Relaxed structures from a DFT study of an O vacancy holding one H in amorphous In-Ga oxide (In:Ga = 1:5)

They can include metastable forms and reference structures, such as a clean host or a free molecule. Learned potentials proposed many of the starting structures, and made any amorphous part.

A periodic cell (Ga60HIn12O107, charge +1), relaxed in r2SCAN:
180
Lattice="13.1346 0 0 0 13.1346 0 0 0 13.1346" pbc="T T T"
O 9.421 1.777 0.184
O 6.623 9.543 0.159
Ga 0.603 6.505 0.393
O 1.031 12.6 0.429
Ga 2.162 9.438 0.539
Ga 10.489 7.54 0.673
O 9.361 9.042 0.713
O 11.607 10.941 0.655
O 7.721 4.548 0.904
O 8.672 11.542 1.032
Ga 0.104 3.36 1.143
Ga 3.197 2.118 1.204
O 4.579 7.337 1.173
O 1.837 7.703 1.185
O 6.893 0.67 1.394
In 6.46 2.902 1.584
O 0.215 5.163 1.589
O 3.485 0.348 1.792
Ga 10.142 2.158 1.797
Ga 5.195 12.781 1.842
In 5.56 9.036 1.891
O 1.559 2.501 1.954
O 4.421 3.222 1.989
O 10.05 6.293 1.984
Ga 1.974 12.386 1.964
O 11.843 2.677 2.08
O 2.286 10.524 2.094
O 11.669 8.246 2.158
Ga 8.74 5.103 2.321
Ga 8.631 10.097 2.251
Ga 11.731 10.085 2.308
Ga 8.263 12.834 2.252
O 5.372 11.03 2.434
Ga 3.197 7.224 2.534
O 9.631 0.726 2.926
O 9.494 3.546 2.9
O 7.464 8.796 2.854
O 2.765 5.485 2.979
O 10.17 10.465 3.254
Ga 10.952 7.152 3.441
O 1.336 0.042 3.492
O 4.412 8.344 3.498
O 12.997 10.531 3.455
O 6.768 3.025 3.617
Ga 3.897 4.122 3.569
Ga 1.49 9.8 3.641
O 7.846 11.588 3.584
O 5.536 0.135 3.679
Ga 1.35 1.96 3.747
In 0.793 5.349 3.652
O 7.776 5.889 3.689
O 1.803 7.986 3.887
In 11.199 3.796 4.12
O 11.919 5.783 4.116
Ga 6.085 11.532 4.123
O 0.195 3.374 4.314
Ga 7.981 7.682 4.26
O 2.965 2.729 4.372
O 9.765 8.004 4.518
Ga 6.725 4.64 4.551
O 4.999 5.06 4.634
Ga 9.892 0.713 4.795
In 6.283 1.477 5.055
O 11.221 1.909 5.142
Ga 10.075 10.494 5.089
Ga 5.009 8.619 5.206
O 1.828 10.637 5.273
Ga 1.503 12.534 5.266
O 5.12 10.507 5.372
O 8.359 1.522 5.527
O 6.693 7.924 5.543
O 1.165 1.326 5.627
O 1.27 5.865 5.611
Ga 2.091 7.502 5.68
O 9.872 12.269 5.702
O 9.865 4.428 5.766
O 11.538 9.631 5.936
O 3.249 13.096 5.924
Ga 3.11 1.926 6.076
Ga 12.817 2.339 6.115
O 3.823 7.69 6.23
O 13.053 12.031 6.205
O 6.332 12.66 6.155
O 4.899 2.358 6.332
O 7.248 4.137 6.268
O 8.666 9.989 6.261
Ga 8.799 3.088 6.406
Ga 0.202 10.148 6.376
Ga 4.598 11.992 6.48
Ga 10.639 8.307 6.845
O 1.101 8.512 6.845
O 12.339 3.937 6.934
Ga 13.094 5.646 6.904
O 11.62 6.726 6.95
O 9.135 7.203 6.941
In 8.136 11.921 6.951
Ga 10.098 5.635 7.143
In 5.549 4.087 7.444
O 3.794 5.175 7.405
O 2.185 2.848 7.509
In 7.574 8.454 7.464
O 12.536 1.473 7.793
Ga 12.819 12.795 7.831
Ga 4.357 6.987 7.94
O 9.426 2.425 8
O 5.553 8.577 8.056
O 4.351 11.444 8.218
Ga 2.32 4.566 8.278
O 0.113 10.168 8.33
O 0.954 5.737 8.372
O 1.403 12.862 8.524
O 6.501 2.429 8.581
O 10.374 9.193 8.561
In 11.431 3.032 8.733
O 5.803 5.923 8.671
Ga 1.474 8.782 8.714
O 7.36 10.541 8.695
O 3.639 0.921 8.819
Ga 1.889 1.528 8.781
O 10.162 4.882 8.81
O 8.238 12.98 8.76
Ga 5.524 10.179 8.914
O 11.441 12.149 8.874
O 2.928 7.508 8.975
Ga 8.145 1.673 9.058
Ga 11.687 10.329 9.241
Ga 2.831 11.956 9.326
O 8.085 7.47 9.393
Ga 5.084 1.721 9.492
O 2.497 10.108 9.684
Ga 9.604 8.276 10.018
O 2.435 4.637 10.145
Ga 6.77 6.426 10.118
Ga 8.154 11.607 10.069
O 1.093 2.177 10.246
O 12.344 4.263 10.227
O 0.709 7.899 10.199
H 4.756 3.243 10.307
Ga 10.938 5.4 10.421
O 10.96 1.741 10.452
Ga 2.046 6.508 10.455
Ga 11.174 13.067 10.476
O 10.996 7.212 10.558
O 5.111 10.097 10.679
O 5.488 0.604 10.839
O 8.232 1.819 10.885
O 11.607 9.905 11.039
O 9.733 12.072 11.009
Ga 0.856 3.959 11.066
O 7.112 4.813 11.053
Ga 3.432 9.317 11.07
O 2.655 12.584 11.062
O 8.743 9.442 11.202
Ga 12.551 8.345 11.397
O 3.284 7.531 11.54
O 12.65 12.684 11.484
Ga 5.539 3.872 11.639
O 7.206 11.813 11.608
Ga 9.785 2.481 11.669
O 9.91 4.351 11.723
O 6.27 7.366 11.673
Ga 4.037 0.247 11.922
In 1.104 0.936 11.946
O 1.058 5.716 11.945
In 7.098 0.689 12.29
Ga 5.734 10.809 12.289
Ga 8.351 5.137 12.393
Ga 7.77 8.365 12.43
O 4.51 5.011 12.506
O 0.757 9.709 12.51
O 3.093 1.705 12.561
O 0.357 2.883 12.563
Ga 4.657 6.787 12.559
O 8.919 6.874 12.612
In 9.875 10.722 12.589
O 6.1 2.514 12.738
Ga 13.058 11.343 12.711
O 3.705 9.919 12.815
O 12.142 7.345 12.909
O 5.102 12.386 13.083

A periodic cell (Ga60HIn12O107, charge +1), relaxed in HSE06:
180
Lattice="13.1346 0 0 0 13.1346 0 0 0 13.1346" pbc="T T T"
O 6.616 9.538 0.15
O 9.435 1.779 0.177
Ga 0.603 6.492 0.393
O 1.028 12.608 0.436
Ga 2.142 9.435 0.545
Ga 10.489 7.538 0.677
O 9.367 9.04 0.718
O 11.591 10.945 0.666
O 7.728 4.536 0.901
O 8.678 11.531 1.033
Ga 0.106 3.346 1.141
Ga 3.191 2.103 1.211
O 4.569 7.355 1.165
O 1.83 7.697 1.184
O 6.885 0.662 1.378
In 6.447 2.909 1.583
O 0.226 5.147 1.583
O 3.486 0.338 1.798
Ga 10.146 2.147 1.793
Ga 5.192 12.767 1.835
In 5.558 9.037 1.884
O 1.559 2.493 1.959
O 4.412 3.213 1.988
O 10.047 6.285 1.977
Ga 1.968 12.391 1.969
O 11.844 2.661 2.065
O 2.262 10.531 2.093
O 11.65 8.246 2.164
Ga 8.252 12.825 2.239
Ga 8.742 5.095 2.314
Ga 8.631 10.091 2.255
Ga 11.709 10.082 2.318
O 5.357 11.021 2.433
Ga 3.195 7.23 2.535
O 7.455 8.791 2.835
O 9.609 0.724 2.922
O 9.511 3.546 2.888
O 2.752 5.494 2.982
O 10.155 10.452 3.276
Ga 10.938 7.142 3.437
O 1.339 0.045 3.499
O 4.435 8.328 3.493
O 12.98 10.521 3.455
O 6.768 3.015 3.604
Ga 3.879 4.124 3.557
In 0.784 5.333 3.644
Ga 1.477 9.814 3.644
O 7.827 11.578 3.561
O 5.548 0.128 3.672
O 7.762 5.875 3.671
Ga 1.345 1.961 3.753
O 1.829 8.014 3.888
In 11.196 3.792 4.115
O 11.913 5.769 4.089
Ga 6.075 11.523 4.113
Ga 7.966 7.67 4.233
O 0.183 3.372 4.301
O 2.954 2.736 4.375
Ga 6.714 4.628 4.534
O 9.74 7.981 4.5
O 4.995 5.052 4.604
Ga 9.873 0.715 4.789
In 6.282 1.468 5.042
O 11.209 1.907 5.123
Ga 10.063 10.489 5.111
Ga 5.012 8.617 5.202
O 1.81 10.651 5.271
Ga 1.499 12.544 5.274
O 5.112 10.51 5.365
O 8.349 1.538 5.518
O 6.702 7.936 5.533
O 1.155 1.334 5.628
O 1.255 5.888 5.585
Ga 2.095 7.512 5.674
O 9.838 12.272 5.694
O 9.867 4.429 5.764
O 3.247 13.104 5.93
O 11.531 9.633 5.954
Ga 3.119 1.933 6.074
Ga 12.795 2.323 6.109
O 3.829 7.687 6.229
O 13.062 12.036 6.23
O 6.328 12.657 6.155
O 4.914 2.363 6.31
O 7.242 4.147 6.254
O 8.657 10.002 6.289
Ga 8.79 3.1 6.397
Ga 0.204 10.155 6.388
Ga 4.595 11.993 6.48
O 1.118 8.526 6.843
O 12.34 3.926 6.922
Ga 13.1 5.629 6.887
O 11.636 6.719 6.936
Ga 10.674 8.309 6.892
O 9.166 7.22 6.961
In 8.12 11.925 6.957
Ga 10.112 5.64 7.13
In 5.561 4.084 7.44
O 3.815 5.163 7.417
In 7.582 8.447 7.449
O 2.211 2.836 7.522
O 12.498 1.472 7.783
Ga 12.831 12.81 7.846
Ga 4.365 6.986 7.937
O 9.409 2.454 7.997
O 5.573 8.585 8.054
O 4.346 11.434 8.214
Ga 2.332 4.563 8.276
O 0.96 5.717 8.347
O 0.118 10.15 8.338
O 1.419 12.874 8.525
O 6.493 2.451 8.599
O 10.399 9.192 8.585
In 11.426 3.036 8.725
O 5.813 5.931 8.665
Ga 1.48 8.767 8.717
O 7.356 10.576 8.714
O 8.243 13.003 8.747
O 3.672 0.927 8.829
Ga 1.935 1.526 8.804
O 10.187 4.888 8.795
Ga 5.532 10.182 8.918
O 11.476 12.148 8.9
O 2.926 7.489 8.963
Ga 8.143 1.692 9.055
Ga 11.706 10.332 9.261
Ga 2.826 11.934 9.325
O 8.088 7.487 9.39
Ga 5.093 1.736 9.522
O 2.505 10.093 9.684
Ga 9.61 8.276 10.03
O 2.425 4.639 10.14
Ga 6.777 6.439 10.111
Ga 8.155 11.65 10.063
O 12.341 4.248 10.227
O 0.717 7.894 10.21
O 1.113 2.168 10.253
H 4.746 3.262 10.319
O 10.946 1.738 10.441
Ga 10.944 5.395 10.414
Ga 2.056 6.506 10.463
Ga 11.176 13.069 10.49
O 10.992 7.202 10.569
O 5.109 10.113 10.683
O 5.484 0.624 10.87
O 8.234 1.817 10.882
O 11.611 9.896 11.048
O 9.743 12.054 11.003
O 2.655 12.586 11.047
Ga 0.855 3.955 11.064
O 7.113 4.83 11.055
Ga 3.437 9.321 11.081
O 8.755 9.427 11.223
Ga 12.562 8.348 11.412
O 3.307 7.528 11.519
O 12.641 12.697 11.511
Ga 5.552 3.888 11.647
O 7.217 11.846 11.607
Ga 9.785 2.483 11.665
O 9.901 4.35 11.706
O 6.277 7.366 11.671
Ga 4.029 0.228 11.928
In 1.104 0.935 11.949
O 1.063 5.712 11.945
In 7.096 0.714 12.291
Ga 5.767 10.821 12.276
Ga 8.354 5.139 12.394
Ga 7.773 8.359 12.435
O 4.522 5.022 12.508
O 0.733 9.718 12.529
O 3.088 1.678 12.576
O 0.371 2.878 12.563
Ga 4.663 6.795 12.559
O 8.913 6.87 12.628
In 9.871 10.716 12.592
O 6.118 2.535 12.742
Ga 13.045 11.354 12.736
O 3.673 9.91 12.817
O 12.147 7.344 12.917
O 5.089 12.363 13.081

A periodic cell (Ga60HIn12O107, net moment 1 μB), relaxed in r2SCAN:
180
Lattice="13.1346 0 0 0 13.1346 0 0 0 13.1346" pbc="T T T"
O 6.596 9.603 0.105
O 9.423 1.799 0.163
Ga 0.606 6.487 0.408
Ga 2.162 9.428 0.533
O 1.062 12.605 0.463
Ga 10.498 7.575 0.653
O 9.372 9.061 0.715
O 11.65 10.968 0.713
O 7.768 4.829 0.86
O 8.721 11.533 1.016
Ga 0.052 3.355 1.17
O 4.573 7.337 1.228
O 1.835 7.692 1.199
O 6.861 0.517 1.29
Ga 3.107 2.101 1.304
In 6.112 3.625 1.421
O 0.266 5.154 1.626
Ga 10.052 2.207 1.793
Ga 5.211 12.808 1.752
O 3.486 0.361 1.864
In 5.531 9.079 1.85
O 1.45 2.444 2.022
O 10.083 6.323 1.954
Ga 1.992 12.388 2.006
O 11.755 2.753 2.1
O 4.196 3.326 2.102
O 2.261 10.512 2.099
O 11.701 8.269 2.158
Ga 8.237 12.841 2.19
Ga 8.769 5.159 2.328
Ga 8.63 10.123 2.256
Ga 11.744 10.103 2.349
O 5.312 11.056 2.388
Ga 3.168 7.272 2.585
O 7.439 8.813 2.803
O 9.589 0.743 2.9
O 9.428 3.583 2.934
O 2.764 5.561 3.166
O 10.172 10.466 3.267
O 6.64 3.17 3.443
Ga 10.948 7.185 3.426
O 1.323 0.026 3.536
O 4.396 8.401 3.5
O 12.981 10.552 3.526
O 7.828 11.573 3.527
O 5.545 0.145 3.638
Ga 3.823 4.153 3.747
In 0.744 5.366 3.716
O 7.739 5.929 3.67
Ga 1.476 9.82 3.67
Ga 1.285 1.952 3.824
O 1.763 8.007 3.916
In 11.155 3.794 4.136
O 11.863 5.791 4.122
Ga 6.067 11.548 4.058
Ga 7.954 7.728 4.226
O 0.152 3.392 4.368
O 2.893 2.744 4.473
Ga 6.771 4.64 4.546
O 9.733 8.021 4.472
Ga 9.86 0.717 4.766
In 6.291 1.528 4.923
O 5.007 4.971 4.874
O 11.195 1.907 5.132
Ga 10.079 10.478 5.1
Ga 5.001 8.68 5.208
O 1.819 10.63 5.311
O 5.135 10.552 5.333
Ga 1.476 12.523 5.309
O 8.336 1.596 5.432
O 6.677 7.938 5.517
O 1.112 1.314 5.678
O 1.195 5.907 5.674
Ga 2.057 7.521 5.714
O 9.84 12.268 5.662
O 9.843 4.4 5.821
O 3.239 13.078 5.915
O 11.539 9.61 5.962
Ga 3.117 1.862 6.121
Ga 12.761 2.337 6.163
O 3.781 7.798 6.223
O 8.67 9.97 6.247
O 6.35 12.701 6.174
O 4.934 2.296 6.306
O 7.201 4.109 6.282
O 13.05 12.023 6.28
Ga 0.195 10.15 6.421
Ga 8.748 3.074 6.472
Ga 4.628 12.013 6.481
O 9.177 7.208 6.941
Ga 10.682 8.309 6.934
O 1.09 8.52 6.912
O 12.342 3.944 7.011
In 8.133 11.886 6.96
In 5.29 4.29 7.116
Ga 13.129 5.634 7.054
O 11.652 6.721 7.053
Ga 10.121 5.627 7.164
O 3.578 5.399 7.33
In 7.588 8.451 7.439
O 2.24 2.79 7.574
O 12.359 1.449 7.775
Ga 4.311 7.098 7.938
Ga 12.838 12.832 7.899
O 5.56 8.596 7.973
O 9.25 2.385 8.077
O 4.308 11.303 8.145
Ga 2.387 4.5 8.367
O 0.095 10.174 8.381
O 1.017 5.711 8.515
O 5.738 5.998 8.595
O 10.371 9.219 8.604
O 1.422 12.906 8.555
O 7.351 10.503 8.67
O 3.796 0.641 8.755
In 11.323 2.99 8.759
O 10.154 4.868 8.831
Ga 1.473 8.86 8.776
O 8.559 12.797 8.776
Ga 2.148 1.485 8.899
O 4.75 3.219 8.873
Ga 5.536 10.155 8.89
Ga 7.928 1.428 9.005
O 11.48 12.159 8.959
Ga 5.45 1.445 9.081
O 2.974 7.655 9.082
Ga 11.679 10.353 9.3
Ga 2.882 11.97 9.327
O 8.076 7.505 9.383
H 4.719 3.744 9.703
O 2.468 10.158 9.786
Ga 6.742 6.432 10.045
Ga 9.603 8.263 10.048
Ga 8.215 11.48 10.109
O 12.369 4.237 10.205
O 2.523 4.626 10.227
O 1.217 2.182 10.271
O 0.74 7.923 10.253
Ga 10.986 5.396 10.42
Ga 2.023 6.481 10.441
O 11.008 1.761 10.515
O 11.037 7.217 10.518
Ga 11.136 13.084 10.535
O 5.117 9.992 10.645
O 8.253 1.764 10.826
O 5.417 1.069 10.916
O 7.22 4.869 10.964
Ga 3.469 9.156 11.017
O 2.649 12.705 11.038
Ga 0.864 3.934 11.081
O 8.724 9.535 11.149
O 11.583 9.895 11.091
O 9.718 12.1 11.128
Ga 12.573 8.364 11.437
O 7.032 11.905 11.435
O 12.634 12.694 11.54
Ga 9.738 2.501 11.64
Ga 5.664 3.855 11.612
O 3.354 7.36 11.575
O 9.953 4.377 11.731
O 6.278 7.356 11.659
Ga 4.021 0.424 11.865
In 1.087 0.943 11.976
O 1.041 5.695 11.952
Ga 5.657 10.852 12.222
In 7.097 0.754 12.284
Ga 8.412 5.256 12.317
Ga 7.739 8.429 12.374
O 8.989 6.999 12.481
O 0.726 9.702 12.547
O 0.321 2.885 12.586
Ga 4.739 6.725 12.642
In 9.949 10.722 12.632
O 3.032 1.778 12.655
O 6.327 2.633 12.819
O 3.697 9.815 12.771
Ga 13.084 11.364 12.755
O 12.149 7.325 12.913
O 5.015 4.955 12.953
O 4.951 12.393 12.998

A periodic cell (Ga60HIn12O107, net moment 1 μB), relaxed in HSE06:
180
Lattice="13.1346 0 0 0 13.1346 0 0 0 13.1346" pbc="T T T"
O 6.6 9.592 0.106
O 9.44 1.809 0.157
Ga 0.611 6.473 0.409
O 1.06 12.62 0.475
Ga 2.135 9.427 0.552
Ga 10.501 7.568 0.658
O 9.388 9.059 0.714
O 11.642 10.968 0.724
O 7.771 4.823 0.861
O 8.743 11.517 1.023
Ga 0.057 3.338 1.167
O 4.563 7.364 1.219
O 1.826 7.686 1.203
O 6.861 0.482 1.264
Ga 3.111 2.09 1.311
In 6.091 3.66 1.41
O 0.275 5.136 1.618
Ga 5.214 12.788 1.746
Ga 10.059 2.201 1.79
O 3.496 0.353 1.869
In 5.542 9.079 1.856
O 1.454 2.432 2.022
O 10.071 6.322 1.958
Ga 1.992 12.395 2.011
O 11.759 2.738 2.088
O 4.189 3.331 2.098
O 2.24 10.523 2.107
O 11.685 8.265 2.166
Ga 8.235 12.826 2.178
Ga 8.763 5.155 2.33
Ga 8.637 10.112 2.259
Ga 11.729 10.096 2.357
O 5.314 11.045 2.399
Ga 3.169 7.279 2.587
O 7.447 8.802 2.795
O 9.567 0.746 2.895
O 9.447 3.588 2.921
O 2.754 5.568 3.162
O 10.163 10.44 3.291
O 6.633 3.184 3.422
Ga 10.94 7.172 3.428
O 1.33 0.029 3.545
O 4.427 8.376 3.499
O 12.967 10.541 3.527
O 7.821 11.563 3.511
O 5.568 0.146 3.627
Ga 3.807 4.156 3.739
In 0.74 5.343 3.701
O 7.726 5.925 3.664
Ga 1.466 9.837 3.679
Ga 1.28 1.95 3.824
O 1.795 8.037 3.916
In 11.15 3.792 4.136
O 11.865 5.772 4.093
Ga 6.07 11.55 4.062
Ga 7.95 7.722 4.223
O 0.142 3.385 4.349
O 2.882 2.749 4.471
Ga 6.753 4.641 4.536
O 9.728 7.983 4.488
Ga 9.835 0.729 4.758
In 6.288 1.537 4.898
O 4.995 4.963 4.86
O 11.183 1.905 5.114
Ga 10.08 10.5 5.12
Ga 5.001 8.681 5.206
O 1.803 10.646 5.314
O 5.12 10.555 5.325
Ga 1.474 12.532 5.319
O 8.319 1.618 5.42
O 6.687 7.967 5.519
O 1.179 5.928 5.64
O 1.102 1.321 5.677
Ga 2.059 7.53 5.707
O 9.808 12.285 5.657
O 9.831 4.401 5.819
O 3.238 13.086 5.928
O 11.532 9.626 5.979
Ga 3.123 1.869 6.115
Ga 12.738 2.319 6.152
O 3.787 7.793 6.221
O 6.353 12.683 6.159
O 4.941 2.301 6.272
O 7.187 4.124 6.273
O 8.681 9.98 6.277
O 13.058 12.028 6.302
Ga 0.195 10.156 6.436
Ga 8.729 3.086 6.471
Ga 4.627 12.012 6.48
Ga 10.672 8.314 6.931
O 1.101 8.532 6.904
O 12.327 3.93 6.981
Ga 13.103 5.625 7.004
O 11.635 6.72 7.006
O 9.168 7.218 6.966
In 8.121 11.886 6.969
In 5.289 4.279 7.114
Ga 10.109 5.635 7.152
O 3.591 5.384 7.326
In 7.58 8.457 7.445
O 2.273 2.783 7.582
O 12.343 1.45 7.771
Ga 4.311 7.092 7.935
Ga 12.849 12.845 7.912
O 5.562 8.602 7.99
O 9.236 2.402 8.072
O 4.318 11.315 8.149
Ga 2.357 4.52 8.335
O 0.104 10.155 8.391
O 0.971 5.688 8.468
O 5.739 6.009 8.592
O 10.39 9.211 8.611
O 1.433 12.917 8.559
In 11.321 2.994 8.748
O 7.344 10.519 8.689
O 3.809 0.64 8.785
O 10.175 4.869 8.812
Ga 1.477 8.837 8.777
O 8.572 12.796 8.767
Ga 2.171 1.488 8.91
O 4.815 3.211 8.872
Ga 5.533 10.159 8.905
Ga 7.941 1.425 9.009
O 2.943 7.608 9.05
O 11.514 12.155 8.981
Ga 5.462 1.43 9.115
Ga 11.692 10.346 9.306
Ga 2.882 11.966 9.329
O 8.074 7.518 9.388
H 4.67 3.737 9.679
O 2.494 10.138 9.77
Ga 6.742 6.44 10.04
Ga 9.61 8.264 10.048
Ga 8.226 11.497 10.108
O 12.361 4.223 10.211
O 2.5 4.639 10.194
O 1.241 2.181 10.281
O 0.75 7.917 10.271
Ga 10.984 5.389 10.411
O 10.993 1.756 10.497
Ga 2.05 6.489 10.459
O 11.027 7.204 10.531
Ga 11.148 13.084 10.545
O 5.112 10.028 10.665
O 8.258 1.763 10.83
O 5.416 1.045 10.943
O 7.214 4.886 10.972
O 2.645 12.694 11.039
Ga 0.865 3.936 11.073
Ga 3.467 9.196 11.057
O 11.584 9.878 11.089
O 9.743 12.074 11.118
O 8.735 9.524 11.159
Ga 12.579 8.362 11.448
O 3.389 7.379 11.548
O 7.071 11.928 11.452
Ga 9.744 2.503 11.636
Ga 5.659 3.873 11.617
O 12.633 12.71 11.567
O 9.94 4.377 11.714
O 6.288 7.363 11.657
Ga 4.016 0.395 11.877
In 1.094 0.946 11.978
O 1.068 5.69 11.959
Ga 5.714 10.869 12.222
In 7.094 0.784 12.284
Ga 8.41 5.257 12.319
Ga 7.749 8.423 12.373
O 8.986 6.993 12.501
O 0.336 2.883 12.583
Ga 4.751 6.747 12.642
O 0.709 9.717 12.564
In 9.953 10.715 12.634
O 3.035 1.75 12.669
O 6.32 2.65 12.828
O 3.663 9.811 12.799
Ga 13.079 11.381 12.782
O 12.157 7.322 12.922
O 5.026 4.98 12.962
O 4.941 12.362 13.002

A periodic cell (Ga60HIn12O107, charge -1), relaxed in r2SCAN:
180
Lattice="13.1346 0 0 0 13.1346 0 0 0 13.1346" pbc="T T T"
O 9.353 1.879 0.211
O 6.627 9.625 0.171
Ga 0.557 6.504 0.415
O 1.113 12.623 0.421
Ga 2.183 9.429 0.53
Ga 10.449 7.538 0.707
O 9.364 9.068 0.714
O 11.706 10.941 0.683
O 7.775 4.567 1.023
O 8.728 11.557 1.05
Ga 0.095 3.312 1.095
Ga 3.233 2.124 1.211
O 4.474 7.535 1.167
O 1.783 7.713 1.185
O 6.92 0.666 1.373
O 0.111 5.128 1.563
In 6.512 2.906 1.668
O 3.522 0.367 1.824
Ga 10.223 2.161 1.794
O 11.989 2.25 1.816
Ga 5.244 12.832 1.806
O 1.598 2.551 1.929
In 5.585 9.098 1.937
O 4.456 3.186 2.036
Ga 2.029 12.399 1.962
O 9.972 6.377 2.069
O 2.318 10.529 2.09
O 11.682 8.239 2.193
Ga 8.278 12.86 2.239
Ga 8.634 10.133 2.299
Ga 11.789 10.073 2.316
O 5.4 11.09 2.422
Ga 8.76 5.088 2.467
Ga 3.168 7.268 2.555
O 9.758 3.618 2.901
O 2.708 5.514 2.913
O 7.501 8.777 2.888
O 9.586 0.79 2.953
O 10.222 10.45 3.238
O 1.345 0.051 3.479
Ga 3.865 4.162 3.523
Ga 10.955 7.175 3.49
O 4.421 8.352 3.51
O 13.031 10.585 3.454
O 7.875 11.562 3.541
In 0.756 5.284 3.609
Ga 1.52 9.849 3.65
O 5.616 0.192 3.655
Ga 1.294 1.971 3.69
O 6.852 3.071 3.691
O 7.809 5.856 3.852
O 1.798 8.035 3.869
Ga 6.121 11.584 4.144
O 0.104 3.355 4.223
O 11.919 5.813 4.173
O 2.857 2.835 4.348
Ga 7.971 7.68 4.337
In 11.119 3.893 4.468
O 4.975 5.195 4.461
O 9.771 7.927 4.638
Ga 6.646 4.64 4.693
Ga 9.845 0.811 4.824
In 6.327 1.454 5.133
Ga 10.221 10.681 5.053
O 11.248 1.901 5.164
Ga 4.964 8.642 5.226
O 5.01 10.51 5.271
O 1.823 10.66 5.293
Ga 1.502 12.553 5.266
O 8.364 1.641 5.55
O 1.166 1.348 5.601
O 1.204 5.889 5.56
O 6.637 7.916 5.58
Ga 2.032 7.516 5.651
O 9.849 12.363 5.705
O 9.675 4.457 5.914
O 11.577 9.666 5.881
O 3.261 13.102 5.874
Ga 3.092 1.955 5.998
O 6.42 12.462 6.014
Ga 12.831 2.336 6.126
O 4.859 2.37 6.206
O 3.757 7.687 6.196
O 8.92 9.919 6.176
O 13.054 12.07 6.224
Ga 0.185 10.162 6.377
Ga 4.603 11.974 6.423
O 7.058 4.157 6.455
Ga 8.606 3.123 6.622
Ga 10.302 8.479 6.655
O 12.24 3.991 6.784
Ga 12.959 5.762 6.812
O 1.081 8.525 6.841
O 11.476 6.847 6.889
O 8.97 7.173 7.014
In 8.168 11.724 7.028
Ga 10.049 5.707 7.218
O 3.773 5.261 7.449
O 2.196 2.883 7.479
In 7.189 7.817 7.669
O 12.523 1.525 7.797
In 5.376 3.924 7.8
Ga 4.231 7.037 7.93
Ga 12.838 12.842 7.857
O 5.349 8.678 7.983
O 6.792 1.181 8.095
O 9.446 2.385 8.076
Ga 2.241 4.635 8.212
O 4.373 11.456 8.162
O 0.815 5.726 8.286
O 0.107 10.191 8.325
O 10.333 9.236 8.546
O 1.413 12.917 8.512
O 5.887 6.202 8.642
In 11.404 3.054 8.734
Ga 1.441 8.843 8.719
O 7.355 10.483 8.711
O 3.681 0.812 8.778
Ga 2.004 1.562 8.771
O 10.145 4.896 8.845
O 8.84 12.597 8.81
Ga 5.543 10.236 8.9
Ga 8.34 1.241 9.017
O 2.829 7.537 8.98
O 11.536 12.167 8.953
Ga 5.3 1.673 9.062
Ga 11.673 10.329 9.221
Ga 2.895 12.054 9.281
O 8.104 7.375 9.58
O 2.5 10.176 9.656
Ga 9.613 8.311 9.991
O 2.366 4.738 10.09
O 1.158 2.215 10.206
O 12.32 4.281 10.231
O 0.669 7.939 10.206
Ga 8.289 11.383 10.162
Ga 6.717 6.393 10.283
O 11.005 1.753 10.496
Ga 10.901 5.407 10.462
Ga 2.007 6.574 10.488
Ga 11.194 13.069 10.54
H 4.616 3.451 10.554
O 10.976 7.225 10.579
O 5.509 0.886 10.743
O 5.115 10.113 10.664
O 8.282 1.744 10.799
Ga 0.858 3.989 11.025
Ga 3.421 9.381 11.046
O 11.579 9.901 11.03
O 2.706 12.646 11.04
O 7.049 4.826 11.193
O 8.743 9.53 11.17
O 9.777 12.129 11.199
Ga 12.51 8.347 11.41
O 3.29 7.576 11.525
O 7.153 11.867 11.511
O 12.708 12.706 11.51
Ga 9.758 2.477 11.664
O 9.874 4.366 11.745
O 6.234 7.448 11.743
Ga 4.101 0.411 11.784
Ga 5.387 3.878 11.788
In 1.155 0.969 11.921
O 1.033 5.758 11.954
In 7.073 0.748 12.221
Ga 5.715 10.877 12.268
O 0.435 2.922 12.51
Ga 8.329 5.142 12.489
Ga 7.77 8.431 12.451
O 0.775 9.717 12.502
O 3.113 1.762 12.568
Ga 4.625 6.855 12.619
O 8.89 6.907 12.647
In 9.973 10.737 12.667
Ga 0.006 11.377 12.725
O 6.153 2.56 12.833
O 3.683 9.994 12.781
O 4.622 5.101 12.851
O 12.099 7.361 12.935
O 5.112 12.498 13.006
